Relaxed surfaces of Mo2O3 (R-3c)

Miller indices refer to the conventional cell with roughly a = 5.2 Å, c = 14.3 Å. A slab's termination, or an adsorbate's site, needn't be the most stable one. Unless it was free, the lattice is the bulk crystal's, which may come from another functional.

A (0001) slab with CO added as an adsorbate (CMo24O37), relaxed in r2SCAN+U with the first 18 atoms held:
62
Lattice="0 9.1677 0 -7.9395 4.5838 0 0 0 24.1446" pbc="T T F"
Mo -2.652 4.585 6.692
Mo -5.298 9.17 6.692
Mo -0.005 9.17 6.689
O -1.758 2.923 7.094
O -4.537 4.646 7.1
O -6.952 6.189 7.1
O -1.661 6.189 7.103
O -4.407 7.506 7.092
O -7.183 9.233 7.099
O -1.89 9.232 7.098
O -4.305 10.772 7.099
O -7.053 12.091 7.092
Mo -0.007 3.06 8.225
Mo -2.655 7.645 8.225
Mo -5.301 12.226 8.224
Mo -2.651 1.531 8.439
Mo -5.298 6.115 8.439
Mo -0.005 6.117 8.44
O -0.838 1.605 9.581
O -3.629 3.062 9.581
O -6.135 4.506 9.586
O -0.844 4.512 9.586
O -3.491 6.199 9.583
O -6.266 7.649 9.577
O -0.982 7.643 9.58
O -3.487 9.095 9.589
O -6.134 10.773 9.584
Mo -2.656 4.592 10.659
Mo -5.294 9.171 10.669
Mo -0.004 9.165 10.664
Mo -0.001 3.059 10.986
Mo -2.65 7.643 10.991
Mo -5.303 12.221 10.992
O -1.819 3.143 12.041
O -4.333 4.586 12.071
O -7.104 6.03 12.051
O -1.811 6.034 12.072
O -4.462 7.713 12.071
O -6.962 9.162 12.077
O -1.677 9.177 12.072
O -4.46 10.62 12.083
O -7.113 12.293 12.078
Mo -2.631 1.557 13.209
Mo -5.318 6.106 13.211
Mo -7.937 10.68 13.22
Mo -0.003 0.022 13.426
Mo -2.649 4.574 13.419
Mo -5.292 9.163 13.433
O -0.898 1.6 14.434
O -0.889 4.617 14.487
O -6.089 7.585 14.532
O -3.402 3.001 14.575
O -6.198 4.73 14.577
O -3.654 6.031 14.551
O -0.762 7.578 14.559
O -3.527 9.323 14.564
O -6.283 10.623 14.566
Mo -5.291 3.069 14.938
Mo -2.655 7.64 14.91
Mo -7.882 7.694 15.264
C -7.147 9.012 16.812
O -6.838 9.632 17.712

A (0001) slab with H2O added as an adsorbate (H2Mo24O37), relaxed in r2SCAN+U with the first 18 atoms held:
63
Lattice="0 9.1677 0 -7.9395 4.5838 0 0 0 24.1446" pbc="T T F"
Mo -2.652 4.585 6.692
Mo -5.298 9.17 6.692
Mo -0.005 9.17 6.689
O -1.758 2.923 7.094
O -4.537 4.646 7.1
O -6.952 6.189 7.1
O -1.661 6.189 7.103
O -4.407 7.506 7.092
O -7.183 9.233 7.099
O -1.89 9.232 7.098
O -4.305 10.772 7.099
O -7.053 12.091 7.092
Mo -0.007 3.06 8.225
Mo -2.655 7.645 8.225
Mo -5.301 12.226 8.224
Mo -2.651 1.531 8.439
Mo -5.298 6.115 8.439
Mo -0.005 6.117 8.44
O -0.839 1.606 9.58
O -3.628 3.057 9.581
O -6.13 4.509 9.589
O -0.843 4.509 9.586
O -3.487 6.191 9.582
O -6.27 7.645 9.578
O -0.976 7.652 9.579
O -3.495 9.098 9.585
O -6.135 10.777 9.586
Mo -0.001 0.009 10.667
Mo -2.652 4.584 10.663
Mo -5.302 9.168 10.666
Mo -0.004 3.054 10.987
Mo -2.652 7.645 10.987
Mo -5.299 12.226 10.99
O -1.815 6.034 12.05
O -1.812 3.132 12.069
O -4.33 4.595 12.076
O -7.098 6.045 12.08
O -4.461 7.722 12.067
O -6.971 9.154 12.081
O -1.676 9.173 12.059
O -4.47 10.612 12.081
O -7.111 12.299 12.067
Mo -5.283 6.122 13.221
Mo -0.025 6.113 13.21
Mo -2.649 10.683 13.212
Mo -2.65 4.609 13.422
Mo -5.292 9.162 13.433
Mo -0.015 9.159 13.427
O -3.404 3.002 14.547
O -3.596 6.084 14.51
O -0.852 7.583 14.459
O -3.537 9.306 14.538
O -1.025 1.424 14.587
O -6.191 4.728 14.565
O -0.914 4.744 14.59
O -6.075 7.571 14.608
O -6.299 10.615 14.562
Mo -5.295 3.059 14.913
Mo -0.064 3.055 14.893
Mo -2.682 7.675 15.219
H -5.185 7.522 15.913
O -4.474 7.731 16.597
H -4.623 8.667 16.784
